Relaxed point defects in Hf4GaN2 (Cmcm)

Each is one defect in a periodic cell, named by the atoms that it adds and removes. Nearby atoms may have rearranged, and its site needn't be the most stable one. Unless it was free, the lattice is the bulk crystal's, which may come from another functional.

B in place of one N atom (BGa10Hf40N19), relaxed in r2SCAN:
70
Lattice="-8.3343 -5.5204 0 16.6686 0 0 0 0 11.3671" pbc="T T T"
N -1.67 -1.468 0.699
N 1.67 -1.468 0.699
N 4.992 -1.478 0.7
B 8.334 -1.463 0.673
N 11.677 -1.478 0.7
Hf -3.331 -2.89 1.219
Hf 0 -2.886 1.216
Hf 3.331 -2.89 1.219
Hf 6.641 -2.908 1.225
Hf 10.027 -2.908 1.225
Ga -1.674 -4.312 2.842
Ga 1.674 -4.312 2.842
Hf 1.666 -0.872 2.85
Hf 5.014 -0.873 2.846
Hf 11.655 -0.873 2.846
Hf 15.002 -0.872 2.85
Ga -4.991 -4.339 2.851
Ga 4.991 -4.339 2.851
Ga 8.334 -4.323 2.859
Hf 8.334 -0.852 2.899
Hf -3.344 -2.891 4.469
Hf 0 -2.898 4.467
Hf 3.344 -2.891 4.469
Hf 6.667 -2.907 4.481
Hf 10.001 -2.907 4.481
N -1.67 -1.475 4.985
N 1.67 -1.475 4.985
N 5.004 -1.47 4.99
N 8.334 -1.481 5.018
N 11.665 -1.47 4.99
Hf 0 -0.008 5.686
Hf 3.34 -0.005 5.685
Hf 6.664 0 5.691
Hf 10.005 0 5.691
Hf 13.329 -0.005 5.685
N 6.667 -4.063 6.39
N 10.002 -4.063 6.39
N -3.333 -4.049 6.384
N 0 -4.043 6.383
N 3.333 -4.049 6.384
Hf -1.671 -2.62 6.901
Hf 1.671 -2.62 6.901
Hf 5.009 -2.632 6.906
Hf 8.334 -2.639 6.911
Hf 11.66 -2.632 6.906
Hf -6.655 -4.68 8.518
Hf 6.655 -4.68 8.518
Hf -3.334 -4.643 8.521
Hf 0 -4.631 8.516
Hf 3.334 -4.643 8.521
Ga 0 -1.199 8.52
Ga 3.352 -1.198 8.522
Ga 6.673 -1.173 8.512
Ga 9.995 -1.173 8.512
Ga 13.316 -1.198 8.522
Hf 8.334 -2.66 10.102
Hf -1.673 -2.614 10.141
Hf 1.673 -2.614 10.141
Hf 5.014 -2.625 10.14
Hf 11.654 -2.625 10.14
N 0 -4.004 10.648
N 6.661 -4.055 10.663
N 10.008 -4.055 10.663
N -3.342 -4.029 10.661
N 3.342 -4.029 10.661
Hf -1.678 -5.505 11.348
Hf 1.678 -5.505 11.348
Hf 0 -0.006 11.36
Hf 3.336 -0.004 11.363
Hf 13.332 -0.004 11.363
